Relaxed structures from a DFT study of a vacancy of O beside a vacancy of O in the same plane in free-standing monolayer SnO

They can include metastable forms and reference structures, such as a clean host or a free molecule. Learned potentials proposed many of the starting structures, and made any amorphous part.

A slab (O48Sn50, charge +2), relaxed in r2SCAN+rVV10:
98
Lattice="18.7767 0 0 0 18.7767 0 0 0 18" pbc="T T F"
Sn 16.857 1.892 7.613
Sn 1.902 16.843 7.591
Sn 13.012 1.924 7.726
Sn 1.932 13.005 7.728
Sn 16.928 13.155 7.745
Sn 13.149 16.922 7.745
Sn 16.98 16.978 7.689
Sn 9.353 1.888 7.85
Sn 9.331 5.609 7.827
Sn 13.189 5.578 7.814
Sn 5.61 9.318 7.827
Sn 13.201 9.376 7.848
Sn 16.868 9.417 7.81
Sn 5.577 13.178 7.809
Sn 9.368 13.199 7.843
Sn 13.194 13.198 7.793
Sn 9.409 16.87 7.805
Sn 1.81 1.816 7.939
Sn 5.537 5.533 7.904
Sn 17.032 5.613 7.899
Sn 1.885 9.35 7.853
Sn 9.361 9.358 7.858
Sn 5.609 17.04 7.887
Sn 5.591 1.799 7.984
Sn 1.787 5.593 7.982
O 15.018 1.929 8.665
O 1.946 15.013 8.658
O 13.142 0.049 8.906
O 17.035 0.184 8.875
O 11.273 5.621 8.916
O 5.621 11.259 8.91
O 0.059 13.144 8.903
O 17.033 15.142 8.865
O 0.2 17.03 8.86
O 15.139 17.026 8.862
O 11.228 1.905 9.024
O 17.234 3.413 9.016
O 13.14 3.739 9.038
O 9.355 3.766 9.049
O 15.22 5.436 9.011
O 7.423 5.553 9.025
O 5.555 7.412 9.032
O 13.258 7.404 9.003
O 9.351 7.462 9.043
O 16.909 7.523 8.961
O 3.766 9.343 9.048
O 7.464 9.341 9.042
O 11.304 9.355 9.003
O 18.746 9.432 8.977
O 1.911 11.224 9.03
O 9.349 11.302 9.001
O 13.192 11.314 8.964
O 16.89 11.312 8.955
O 3.749 13.132 9.049
O 11.304 13.193 8.959
O 15.102 13.242 8.972
O 7.396 13.254 9.001
O 13.234 15.101 8.979
O 5.432 15.223 8.993
O 7.516 16.915 8.959
O 11.302 16.888 8.951
O 3.415 17.25 8.989
O 9.427 18.749 8.971
O 3.62 1.695 9.141
O 7.513 1.829 9.094
O 1.679 3.624 9.135
O 5.516 3.63 9.146
O 3.621 5.514 9.135
O 1.82 7.512 9.099
O 15.035 9.395 9.093
O 9.383 15.034 9.086
O 18.713 5.641 9.348
O 5.639 18.726 9.338
Sn 15.06 0.08 10.023
Sn 0.092 15.065 10.018
Sn 0.072 0.057 10.067
Sn 15.045 3.615 10.115
Sn 11.294 11.299 10.145
Sn 3.625 15.041 10.108
Sn 15.12 15.12 10.1
Sn 11.301 18.768 10.148
Sn 11.248 3.783 10.193
Sn 7.463 7.456 10.211
Sn 11.286 7.456 10.159
Sn 15.077 7.477 10.196
Sn 3.789 11.235 10.196
Sn 7.454 11.28 10.157
Sn 15.047 11.337 10.177
Sn 18.771 11.307 10.151
Sn 11.325 15.046 10.175
Sn 7.468 15.079 10.188
Sn 3.673 3.679 10.316
Sn 7.508 3.731 10.258
Sn 3.728 7.499 10.257
Sn 18.726 7.651 10.278
Sn 7.646 18.731 10.272
Sn 18.758 3.809 10.409
Sn 3.805 18.76 10.398

A slab (O48Sn50), relaxed in r2SCAN+rVV10:
98
Lattice="18.7767 0 0 0 18.7767 0 0 0 18" pbc="T T F"
Sn 1.783 1.728 7.636
Sn 16.705 16.724 7.574
Sn 16.8 13.096 7.739
Sn 17.074 1.764 7.781
Sn 13.296 1.948 7.777
Sn 9.471 2.026 7.835
Sn 5.393 5.443 7.819
Sn 9.343 5.525 7.817
Sn 1.789 5.626 7.813
Sn 13.336 5.674 7.82
Sn 17.059 5.755 7.835
Sn 9.258 9.19 7.826
Sn 5.607 9.34 7.789
Sn 13.094 9.307 7.824
Sn 16.981 9.534 7.816
Sn 1.962 9.552 7.791
Sn 12.935 13.006 7.798
Sn 2.022 13.288 7.767
Sn 13.072 16.943 7.824
Sn 1.856 17.013 7.807
Sn 5.546 1.772 7.92
Sn 9.333 13.149 7.883
Sn 5.77 13.274 7.862
Sn 9.464 17.03 7.898
Sn 5.702 17.09 8.018
O 18.675 16.286 8.147
O 1.655 3.577 8.838
O 17.088 3.742 8.843
O 11.38 5.604 8.835
O 0.041 13.237 8.803
O 16.991 18.519 8.818
O 15.232 1.841 8.912
O 7.548 1.967 8.937
O 11.4 2.075 8.933
O 7.293 5.433 8.875
O 5.452 7.358 8.888
O 1.908 7.619 8.871
O 15.047 9.449 8.905
O 9.259 11.119 8.898
O 5.743 11.288 8.874
O 14.817 12.986 8.861
O 12.987 14.936 8.861
O 16.634 14.904 8.898
O 13.203 0.13 8.959
O 9.538 0.199 9.004
O 3.481 1.559 8.994
O 13.398 3.815 8.987
O 15.26 5.713 9.046
O 17.048 7.691 8.985
O 7.4 9.191 9.049
O 11.124 9.172 8.955
O 3.811 9.464 9.025
O 0.125 9.599 8.975
O 12.947 11.106 9.028
O 2.023 11.451 8.982
O 3.947 13.258 9.003
O 2.057 15.119 8.976
O 9.421 15.113 9.001
O 14.851 16.849 9.031
O 5.355 3.554 9.086
O 3.529 5.496 9.098
O 0.065 5.726 9.141
O 9.257 7.265 9.068
O 13.238 7.497 9.076
O 16.915 11.362 9.073
O 11.116 13.042 9.12
O 5.745 15.211 9.074
O 11.309 17.004 9.132
O 7.644 17.108 9.134
O 9.414 3.835 9.177
O 7.56 13.215 9.175
O 3.812 17.1 9.193
O 5.714 0.152 9.39
Sn 0.157 0.308 9.821
Sn 18.708 15.12 9.879
Sn 15.238 3.736 10.114
Sn 7.334 7.305 10.134
Sn 11.248 7.376 10.148
Sn 3.682 7.513 10.138
Sn 14.94 11.252 10.139
Sn 3.873 11.369 10.141
Sn 0.09 11.466 10.125
Sn 14.853 14.919 10.086
Sn 15.159 18.722 10.101
Sn 11.403 0.174 10.181
Sn 3.482 3.582 10.159
Sn 7.432 3.726 10.19
Sn 18.753 3.727 10.2
Sn 11.417 3.843 10.154
Sn 15.148 7.606 10.173
Sn 0.11 7.693 10.166
Sn 11.108 11.1 10.169
Sn 7.481 11.184 10.165
Sn 11.256 15.021 10.196
Sn 3.81 15.111 10.224
Sn 7.715 0.184 10.286
Sn 7.601 15.141 10.264
Sn 3.839 0.014 10.426

A slab (O48Sn50), relaxed in r2SCAN+rVV10:
98
Lattice="18.7767 0 0 0 18.7767 0 0 0 18" pbc="T T F"
Sn 1.76 1.818 7.601
Sn 2.051 9.467 7.748
Sn 2.08 13.136 7.735
Sn 16.834 16.739 7.737
Sn 13.362 1.91 7.794
Sn 17.009 1.93 7.793
Sn 5.51 5.384 7.8
Sn 9.365 5.45 7.807
Sn 1.827 5.635 7.753
Sn 13.201 5.726 7.795
Sn 16.959 5.869 7.794
Sn 5.717 9.324 7.763
Sn 9.231 9.287 7.82
Sn 12.979 9.389 7.826
Sn 16.94 9.488 7.784
Sn 16.846 13.035 7.755
Sn 12.975 13.055 7.823
Sn 5.714 13.313 7.843
Sn 13.244 16.893 7.848
Sn 1.809 16.965 7.801
Sn 5.527 1.759 7.914
Sn 9.507 1.895 7.85
Sn 9.308 13.276 7.877
Sn 9.502 17.031 7.867
Sn 5.568 17.128 7.96
O 18.72 16.502 8.651
O 1.637 3.651 8.84
O 16.954 3.952 8.849
O 5.6 7.3 8.849
O 14.956 9.457 8.845
O 5.791 11.313 8.794
O 0.127 13.095 8.764
O 2.066 15.012 8.825
O 16.96 18.667 8.783
O 7.538 1.846 8.931
O 11.476 1.936 8.938
O 13.331 3.839 8.925
O 7.401 5.344 8.905
O 11.31 5.582 8.921
O 9.251 7.287 8.945
O 2.005 7.601 8.875
O 0.148 9.515 8.851
O 9.204 11.285 8.872
O 14.876 12.962 8.872
O 13.102 14.937 8.945
O 13.356 0.048 8.972
O 3.479 1.651 8.962
O 15.212 1.946 9.029
O 3.615 5.481 9.006
O 0.058 5.816 8.996
O 15.085 5.841 8.968
O 13.059 7.584 9.049
O 11.01 9.305 9.019
O 3.951 9.395 8.982
O 2.101 11.305 8.987
O 16.799 14.776 9.007
O 11.414 16.985 9.049
O 7.56 17.109 8.956
O 9.559 0.1 9.085
O 5.426 3.531 9.112
O 9.462 3.678 9.137
O 16.971 7.719 9.053
O 7.448 9.248 9.12
O 12.911 11.176 9.068
O 16.928 11.274 9.061
O 3.948 13.194 9.059
O 11.115 13.15 9.088
O 7.478 13.374 9.132
O 9.419 15.208 9.065
O 5.57 15.317 9.076
O 15.052 16.78 9.098
O 3.527 17.178 9.151
O 5.601 0.082 9.365
Sn 0.104 0.547 9.796
Sn 0.025 14.914 9.999
Sn 3.496 3.621 10.135
Sn 11.427 3.762 10.15
Sn 15.141 3.874 10.116
Sn 7.411 7.286 10.12
Sn 3.793 7.462 10.095
Sn 0.128 7.681 10.119
Sn 14.938 11.223 10.133
Sn 0.133 11.326 10.081
Sn 3.947 11.283 10.132
Sn 7.466 11.277 10.149
Sn 15.237 18.763 10.146
Sn 11.491 0.089 10.181
Sn 7.478 3.626 10.192
Sn 18.678 3.841 10.157
Sn 11.151 7.426 10.15
Sn 15.018 7.659 10.151
Sn 11.052 11.22 10.18
Sn 14.971 14.858 10.154
Sn 3.713 15.101 10.195
Sn 11.297 15.074 10.207
Sn 7.518 15.252 10.223
Sn 7.647 0.09 10.252
Sn 3.702 0.072 10.399

A slab (O48Sn50, charge +1, net moment 1 μB), relaxed in r2SCAN+rVV10:
98
Lattice="18.7767 0 0 0 18.7767 0 0 0 18" pbc="T T F"
Sn 1.88 16.867 7.655
Sn 1.636 1.774 7.809
Sn 9.527 1.91 7.839
Sn 13.302 1.867 7.816
Sn 9.435 5.526 7.843
Sn 5.638 9.232 7.84
Sn 2.056 13.035 7.787
Sn 16.987 13.121 7.848
Sn 5.628 13.216 7.834
Sn 16.923 16.799 7.831
Sn 9.45 16.965 7.844
Sn 5.563 1.832 7.93
Sn 16.935 1.831 7.915
Sn 5.538 5.404 7.858
Sn 1.72 5.614 7.881
Sn 13.229 5.744 7.854
Sn 16.921 5.809 7.93
Sn 9.251 9.321 7.863
Sn 1.992 9.371 7.883
Sn 13.081 9.482 7.886
Sn 16.957 9.504 7.887
Sn 13.053 13.12 7.881
Sn 9.234 13.21 7.866
Sn 13.156 16.782 7.86
Sn 5.608 17.155 7.883
O 2.044 15.025 8.721
O 5.675 11.236 8.826
O 7.565 1.88 8.936
O 13.309 3.812 8.933
O 7.483 5.4 8.932
O 0.201 13.119 8.943
O 15.044 13.133 8.935
O 0.162 16.911 8.902
O 13.25 18.703 8.944
O 9.538 0.078 9.03
O 3.501 1.728 9.012
O 11.467 1.903 8.99
O 1.561 3.624 8.954
O 16.895 3.811 8.96
O 3.566 5.436 9.01
O 11.362 5.637 9.006
O 5.576 7.239 8.994
O 9.329 7.373 9.01
O 1.89 7.515 9.05
O 11.108 9.412 9.019
O 0.111 9.489 9.017
O 15.017 9.526 8.993
O 9.159 11.274 8.961
O 11.086 13.136 9.012
O 9.305 15.114 9.04
O 5.514 15.335 8.985
O 15.041 16.734 9.008
O 7.539 17.096 8.955
O 3.489 17.258 8.987
O 16.887 18.645 9
O 15.103 1.843 9.114
O 9.517 3.705 9.119
O 15.08 5.79 9.106
O 13.129 7.639 9.069
O 16.946 7.693 9.121
O 7.408 9.223 9.129
O 3.883 9.279 9.117
O 2.087 11.236 9.07
O 13.037 11.314 9.142
O 16.986 11.337 9.12
O 3.887 13.183 9.125
O 7.353 13.302 9.127
O 13.086 14.913 9.122
O 17.04 14.972 9.074
O 11.304 16.876 9.065
O 5.483 3.585 9.185
O 18.726 5.716 9.249
O 5.612 0.099 9.319
Sn 0.068 0.153 10.033
Sn 0.175 15.032 10.1
Sn 3.715 15.123 10.135
Sn 11.409 0.019 10.182
Sn 7.657 0.09 10.234
Sn 3.539 3.631 10.204
Sn 7.554 3.662 10.215
Sn 11.433 3.761 10.186
Sn 15.053 3.805 10.205
Sn 18.636 3.77 10.243
Sn 7.457 7.3 10.186
Sn 3.752 7.371 10.217
Sn 11.222 7.51 10.194
Sn 15.018 7.676 10.248
Sn 3.916 11.226 10.217
Sn 7.394 11.244 10.184
Sn 0.141 11.322 10.218
Sn 11.089 11.281 10.202
Sn 15.023 11.335 10.22
Sn 15.042 14.928 10.212
Sn 11.188 15.004 10.237
Sn 7.438 15.204 10.195
Sn 15.054 18.673 10.207
Sn 3.731 0.069 10.345
Sn 0.043 7.658 10.291

A slab (O48Sn50, charge +2), relaxed in HSE06:
98
Lattice="18.8887 0 0 0 18.8887 0 0 0 18" pbc="T T F"
Sn 16.953 1.893 7.632
Sn 1.906 16.948 7.615
Sn 13.087 1.933 7.736
Sn 1.944 13.082 7.735
Sn 17.027 13.229 7.748
Sn 13.215 17.018 7.748
Sn 17.077 17.072 7.703
Sn 9.391 5.647 7.842
Sn 13.259 5.617 7.822
Sn 5.644 9.37 7.841
Sn 16.967 9.477 7.816
Sn 5.617 13.241 7.817
Sn 13.263 13.273 7.793
Sn 9.459 16.972 7.814
Sn 1.826 1.834 7.931
Sn 9.414 1.904 7.864
Sn 5.581 5.579 7.92
Sn 17.126 5.654 7.907
Sn 1.895 9.406 7.864
Sn 9.417 9.41 7.87
Sn 13.279 9.436 7.854
Sn 9.424 13.27 7.851
Sn 5.654 17.138 7.901
Sn 5.64 1.82 7.991
Sn 1.802 5.635 7.991
O 15.102 1.935 8.665
O 1.958 15.102 8.656
O 13.21 0.043 8.9
O 17.129 0.176 8.885
O 11.342 5.663 8.919
O 5.658 11.318 8.911
O 0.061 13.216 8.896
O 17.135 15.225 8.866
O 11.36 16.982 8.947
O 0.199 17.127 8.877
O 15.221 17.12 8.855
O 11.294 1.918 9.033
O 17.338 3.424 9.013
O 13.214 3.765 9.035
O 15.316 5.46 9.011
O 7.472 5.593 9.033
O 13.344 7.448 9
O 5.591 7.458 9.046
O 9.411 7.51 9.049
O 17.003 7.572 8.956
O 3.79 9.396 9.05
O 7.511 9.393 9.042
O 11.377 9.409 9.001
O 18.852 9.491 8.971
O 1.924 11.287 9.03
O 9.405 11.365 9.002
O 13.267 11.384 8.958
O 16.986 11.383 8.951
O 3.775 13.205 9.043
O 7.437 13.326 9.002
O 11.367 13.267 8.955
O 15.185 13.322 8.955
O 13.303 15.186 8.97
O 5.465 15.315 8.991
O 7.565 17.014 8.97
O 3.441 17.354 8.986
O 9.484 18.862 8.968
O 3.648 1.711 9.118
O 7.568 1.848 9.101
O 1.692 3.651 9.122
O 5.555 3.658 9.145
O 9.416 3.798 9.054
O 3.642 5.554 9.135
O 1.827 7.562 9.104
O 15.12 9.459 9.092
O 9.436 15.115 9.081
O 18.82 5.675 9.343
O 5.677 18.844 9.338
Sn 15.137 0.068 10.011
Sn 0.087 15.143 10.009
Sn 0.062 0.052 10.072
Sn 15.126 3.639 10.101
Sn 7.501 11.339 10.148
Sn 11.363 11.365 10.133
Sn 18.881 11.373 10.137
Sn 3.653 15.12 10.093
Sn 15.196 15.2 10.081
Sn 11.364 18.877 10.136
Sn 11.318 3.807 10.188
Sn 7.514 7.506 10.209
Sn 11.355 7.505 10.151
Sn 15.164 7.534 10.184
Sn 3.809 11.301 10.185
Sn 15.134 11.409 10.161
Sn 11.386 15.133 10.16
Sn 7.521 15.16 10.179
Sn 3.7 3.706 10.297
Sn 7.562 3.76 10.253
Sn 3.75 7.55 10.254
Sn 18.833 7.694 10.265
Sn 7.692 18.848 10.266
Sn 18.874 3.829 10.385
Sn 3.825 18.883 10.37

A slab (O48Sn50), relaxed in HSE06:
98
Lattice="18.8887 0 0 0 18.8887 0 0 0 18" pbc="T T F"
Sn 16.789 16.796 7.614
Sn 1.766 1.705 7.68
Sn 17.163 1.78 7.826
Sn 13.392 1.983 7.805
Sn 5.43 5.471 7.835
Sn 9.399 5.559 7.84
Sn 1.815 5.664 7.829
Sn 13.415 5.729 7.849
Sn 5.642 9.406 7.817
Sn 2 9.623 7.817
Sn 17.1 9.592 7.85
Sn 13.009 13.058 7.836
Sn 16.888 13.154 7.783
Sn 2.034 13.378 7.797
Sn 5.597 1.778 7.926
Sn 9.55 2.042 7.858
Sn 17.176 5.812 7.862
Sn 9.302 9.236 7.85
Sn 13.167 9.353 7.858
Sn 9.402 13.218 7.907
Sn 5.829 13.362 7.88
Sn 13.162 17.031 7.857
Sn 1.817 17.093 7.85
Sn 9.548 17.144 7.923
Sn 5.765 17.185 8.028
O 18.754 16.365 8.19
O 1.667 3.585 8.831
O 0.041 13.308 8.829
O 17.048 18.617 8.812
O 15.329 1.885 8.947
O 7.609 1.977 8.941
O 17.196 3.802 8.859
O 7.326 5.454 8.888
O 11.445 5.649 8.851
O 5.477 7.394 8.89
O 1.946 7.672 8.873
O 15.145 9.497 8.915
O 9.308 11.168 8.91
O 5.79 11.374 8.889
O 14.895 13.025 8.89
O 13.059 14.995 8.88
O 16.708 14.965 8.936
O 13.298 0.145 8.956
O 9.627 0.214 9.024
O 3.511 1.557 8.965
O 11.492 2.11 8.95
O 13.492 3.872 9.008
O 15.365 5.783 9.048
O 17.182 7.755 9.02
O 11.172 9.208 8.967
O 0.161 9.668 8.988
O 2.059 11.54 8.997
O 3.989 13.364 8.996
O 2.059 15.214 9.012
O 9.5 15.211 9.002
O 5.386 3.56 9.083
O 3.552 5.514 9.107
O 9.293 7.298 9.085
O 13.314 7.549 9.111
O 7.43 9.24 9.069
O 3.851 9.536 9.056
O 13.011 11.142 9.064
O 17.026 11.415 9.108
O 11.173 13.097 9.148
O 5.826 15.303 9.079
O 14.911 16.927 9.089
O 7.718 17.227 9.141
O 9.477 3.861 9.186
O 0.095 5.769 9.158
O 7.635 13.295 9.188
O 11.402 17.11 9.153
O 3.878 17.182 9.184
O 5.757 0.158 9.392
Sn 0.091 0.283 9.887
Sn 18.806 15.181 9.907
Sn 3.512 3.592 10.143
Sn 15.339 3.791 10.123
Sn 7.368 7.343 10.137
Sn 3.716 7.558 10.138
Sn 0.107 11.531 10.136
Sn 3.913 11.463 10.144
Sn 14.924 14.987 10.112
Sn 15.243 18.834 10.11
Sn 11.496 0.183 10.183
Sn 7.487 3.741 10.185
Sn 18.878 3.76 10.184
Sn 11.49 3.88 10.16
Sn 11.303 7.419 10.159
Sn 0.143 7.748 10.172
Sn 15.247 7.66 10.183
Sn 11.162 11.147 10.181
Sn 7.532 11.255 10.17
Sn 15.03 11.294 10.157
Sn 11.326 15.102 10.201
Sn 3.852 15.211 10.218
Sn 7.769 0.192 10.283
Sn 7.675 15.235 10.261
Sn 3.861 0.006 10.386

A slab (O48Sn50), relaxed in HSE06:
98
Lattice="18.8887 0 0 0 18.8887 0 0 0 18" pbc="T T F"
Sn 1.716 1.86 7.662
Sn 2.104 13.131 7.724
Sn 13.464 1.882 7.833
Sn 5.601 5.397 7.817
Sn 9.45 5.452 7.829
Sn 1.848 5.67 7.759
Sn 13.216 5.764 7.817
Sn 16.991 5.937 7.807
Sn 5.791 9.361 7.775
Sn 9.281 9.374 7.831
Sn 2.084 9.467 7.759
Sn 13.01 9.48 7.843
Sn 17.011 9.521 7.795
Sn 16.959 13.08 7.78
Sn 13.059 13.152 7.847
Sn 5.723 13.374 7.84
Sn 16.992 16.853 7.806
Sn 1.776 16.992 7.797
Sn 5.565 1.779 7.92
Sn 9.581 1.841 7.88
Sn 17.077 1.988 7.859
Sn 9.347 13.396 7.887
Sn 13.385 16.965 7.882
Sn 9.555 17.127 7.88
Sn 5.566 17.236 7.941
O 2.099 15.056 8.72
O 0.143 9.521 8.82
O 14.998 9.523 8.839
O 5.841 11.374 8.776
O 0.175 13.101 8.763
O 18.854 16.606 8.789
O 17.051 18.802 8.785
O 3.509 1.719 8.931
O 7.58 1.814 8.941
O 1.63 3.714 8.869
O 13.381 3.845 8.913
O 16.985 4.064 8.894
O 7.511 5.337 8.925
O 0.036 5.89 8.937
O 5.699 7.306 8.86
O 9.318 7.337 8.905
O 2.048 7.629 8.909
O 9.232 11.412 8.868
O 14.975 13.022 8.871
O 7.558 17.207 8.916
O 11.576 1.866 8.957
O 3.674 5.502 8.982
O 11.357 5.596 8.994
O 15.078 5.919 8.97
O 13.056 7.669 9.04
O 4.031 9.405 8.978
O 11.026 9.415 9.049
O 2.14 11.286 8.996
O 13.213 15.02 8.988
O 11.511 17.072 9.018
O 13.497 18.882 9.005
O 9.607 0.052 9.132
O 15.292 1.977 9.098
O 5.498 3.551 9.13
O 9.555 3.624 9.132
O 17.018 7.767 9.084
O 7.515 9.314 9.143
O 12.96 11.273 9.087
O 17.03 11.306 9.06
O 3.961 13.228 9.068
O 11.168 13.272 9.08
O 7.484 13.502 9.107
O 16.96 14.778 9.07
O 9.459 15.332 9.097
O 5.533 15.432 9.055
O 15.221 16.828 9.137
O 3.449 17.305 9.118
O 5.58 0.066 9.339
Sn 0.027 0.646 9.894
Sn 0.042 14.92 10.021
Sn 3.542 3.662 10.126
Sn 15.173 3.932 10.133
Sn 7.502 7.323 10.114
Sn 3.86 7.479 10.088
Sn 0.112 7.709 10.103
Sn 15.039 7.726 10.146
Sn 0.145 11.328 10.063
Sn 3.988 11.306 10.123
Sn 15.016 11.284 10.126
Sn 7.504 11.362 10.135
Sn 3.697 15.172 10.148
Sn 11.581 0.034 10.188
Sn 7.648 0.055 10.238
Sn 7.555 3.609 10.193
Sn 11.499 3.733 10.158
Sn 18.752 3.925 10.152
Sn 11.183 7.498 10.155
Sn 11.092 11.333 10.18
Sn 15.1 14.914 10.178
Sn 11.367 15.178 10.205
Sn 7.518 15.364 10.198
Sn 15.357 18.862 10.176
Sn 3.654 0.098 10.338

A slab (O48Sn50, charge -1, net moment 1 μB), relaxed in r2SCAN+rVV10:
98
Lattice="18.7767 0 0 0 18.7767 0 0 0 18" pbc="T T F"
Sn 16.585 16.568 7.606
Sn 1.795 1.812 7.72
Sn 17.089 1.722 7.946
Sn 5.646 1.815 7.904
Sn 9.549 1.98 7.914
Sn 13.354 1.984 7.892
Sn 5.489 5.457 7.857
Sn 9.389 5.569 7.893
Sn 1.83 5.661 7.884
Sn 9.212 9.231 7.92
Sn 13.094 9.309 7.949
Sn 5.612 9.381 7.89
Sn 2.021 9.531 7.897
Sn 17.003 9.482 7.933
Sn 12.9 12.907 7.86
Sn 16.844 13.044 7.857
Sn 2.009 13.324 7.885
Sn 13.083 16.835 7.861
Sn 9.496 17.014 7.942
Sn 13.323 5.708 7.97
Sn 17.081 5.694 8.03
Sn 9.294 13.139 7.951
Sn 5.696 13.351 7.973
Sn 1.697 17.096 7.963
Sn 5.648 17.105 8.035
O 16.385 18.532 8.34
O 18.513 16.425 8.444
O 3.641 1.712 8.893
O 1.702 3.667 8.882
O 7.385 5.462 8.944
O 5.514 7.357 8.93
O 14.809 12.902 8.873
O 0.099 13.217 8.943
O 12.923 14.809 8.886
O 13.265 0.067 8.962
O 7.628 1.951 9
O 11.351 5.679 8.988
O 1.99 7.631 9.001
O 11.089 9.219 9.022
O 15.065 9.439 9.014
O 0.161 9.562 9.045
O 9.19 11.139 9.002
O 5.699 11.363 8.962
O 9.44 15.1 9.042
O 1.987 15.196 9.04
O 9.579 0.142 9.092
O 11.451 2.019 9.063
O 15.214 1.992 9.071
O 5.504 3.602 9.129
O 13.329 3.873 9.125
O 3.624 5.499 9.107
O 9.24 7.34 9.142
O 17.057 7.671 9.148
O 2.059 11.412 9.059
O 3.878 13.323 9.149
O 16.659 14.732 9.131
O 14.809 16.619 9.106
O 7.65 17.073 9.115
O 9.479 3.819 9.174
O 17.139 3.834 9.194
O 15.217 5.733 9.179
O 13.214 7.547 9.231
O 7.356 9.248 9.179
O 3.875 9.458 9.164
O 12.945 11.077 9.19
O 16.957 11.324 9.181
O 11.066 12.973 9.183
O 7.522 13.272 9.231
O 5.686 15.262 9.191
O 11.358 16.955 9.178
O 3.757 17.168 9.192
O 5.742 0.144 9.288
O 0.151 5.781 9.251
Sn 15.171 18.639 10.039
Sn 0.431 0.491 10.052
Sn 18.648 15.109 10.059
Sn 11.469 0.11 10.236
Sn 3.588 3.599 10.167
Sn 7.498 3.723 10.23
Sn 7.344 7.322 10.214
Sn 3.764 7.485 10.219
Sn 14.957 11.233 10.232
Sn 0.132 11.43 10.218
Sn 3.868 11.397 10.25
Sn 14.799 14.77 10.175
Sn 11.247 14.969 10.24
Sn 7.682 0.146 10.293
Sn 11.418 3.838 10.253
Sn 15.223 3.767 10.3
Sn 11.213 7.436 10.261
Sn 15.152 7.612 10.306
Sn 0.164 7.695 10.282
Sn 11.063 11.093 10.269
Sn 7.432 11.244 10.259
Sn 3.736 15.232 10.302
Sn 7.589 15.193 10.308
Sn 3.733 0.132 10.394
Sn 0.116 3.779 10.378

A slab (O48Sn50, charge -1, net moment 1 μB), relaxed in r2SCAN+rVV10:
98
Lattice="18.7767 0 0 0 18.7767 0 0 0 18" pbc="T T F"
Sn 1.732 1.234 7.621
Sn 1.911 16.793 7.668
Sn 16.855 13.047 7.849
Sn 16.913 16.842 7.834
Sn 5.444 1.717 7.915
Sn 9.464 1.885 7.906
Sn 13.389 1.916 7.908
Sn 5.493 5.445 7.923
Sn 9.333 5.42 7.906
Sn 13.209 5.657 7.906
Sn 16.916 5.886 7.909
Sn 5.75 9.338 7.93
Sn 9.271 9.291 7.933
Sn 12.949 9.386 7.9
Sn 16.903 9.476 7.916
Sn 2.049 13.073 7.905
Sn 12.998 13.114 7.897
Sn 9.499 17.035 7.924
Sn 13.26 16.95 7.934
Sn 17.106 1.93 7.974
Sn 1.849 5.643 7.983
Sn 2.037 9.435 7.956
Sn 5.745 13.251 7.953
Sn 9.336 13.299 7.96
Sn 5.547 17.062 7.968
O 0.066 16.5 8.632
O 7.485 1.802 8.945
O 16.956 3.965 8.936
O 14.874 9.466 8.938
O 0.044 13.071 8.91
O 3.442 1.607 8.986
O 11.433 1.944 8.987
O 7.37 5.361 9.034
O 11.297 5.511 8.997
O 9.283 7.259 9.032
O 5.659 7.393 9.013
O 0.109 9.491 9.014
O 5.849 11.285 8.992
O 9.273 11.311 8.953
O 14.892 12.998 8.967
O 16.792 14.876 8.99
O 13.131 14.986 9.028
O 7.545 17.087 8.979
O 9.528 0.092 9.136
O 13.327 0.086 9.087
O 15.244 1.92 9.149
O 5.404 3.499 9.082
O 13.34 3.792 9.083
O 15.056 5.819 9.122
O 18.742 5.922 9.055
O 13.024 7.54 9.083
O 2.018 7.598 9.141
O 3.952 9.424 9.125
O 12.892 11.224 9.091
O 2.035 14.85 9.076
O 9.427 15.23 9.143
O 5.603 15.252 9.106
O 11.411 17.005 9.114
O 3.531 17.05 9.133
O 17.03 18.642 9.057
O 9.394 3.649 9.218
O 1.678 3.883 9.186
O 3.748 5.547 9.222
O 16.871 7.759 9.211
O 11.032 9.302 9.159
O 16.875 11.249 9.173
O 2.058 11.295 9.2
O 3.992 13.135 9.161
O 11.143 13.21 9.164
O 7.529 13.356 9.226
O 15.041 16.854 9.174
O 5.55 0.017 9.346
O 7.549 9.269 9.257
Sn 0.11 0.648 10.074
Sn 0.045 14.979 10.067
Sn 11.448 0.108 10.247
Sn 3.506 3.577 10.237
Sn 7.388 3.569 10.231
Sn 11.38 3.719 10.236
Sn 15.17 3.844 10.242
Sn 7.461 7.293 10.246
Sn 11.162 7.382 10.229
Sn 14.898 11.244 10.209
Sn 0.063 11.32 10.233
Sn 15.012 14.929 10.205
Sn 7.569 0.068 10.264
Sn 18.669 3.878 10.33
Sn 3.845 7.479 10.29
Sn 0.056 7.674 10.278
Sn 14.948 7.661 10.257
Sn 3.959 11.278 10.291
Sn 7.553 11.288 10.276
Sn 11.087 11.263 10.257
Sn 3.757 15.065 10.288
Sn 11.314 15.117 10.279
Sn 7.52 15.26 10.276
Sn 15.232 18.774 10.287
Sn 3.614 18.769 10.379
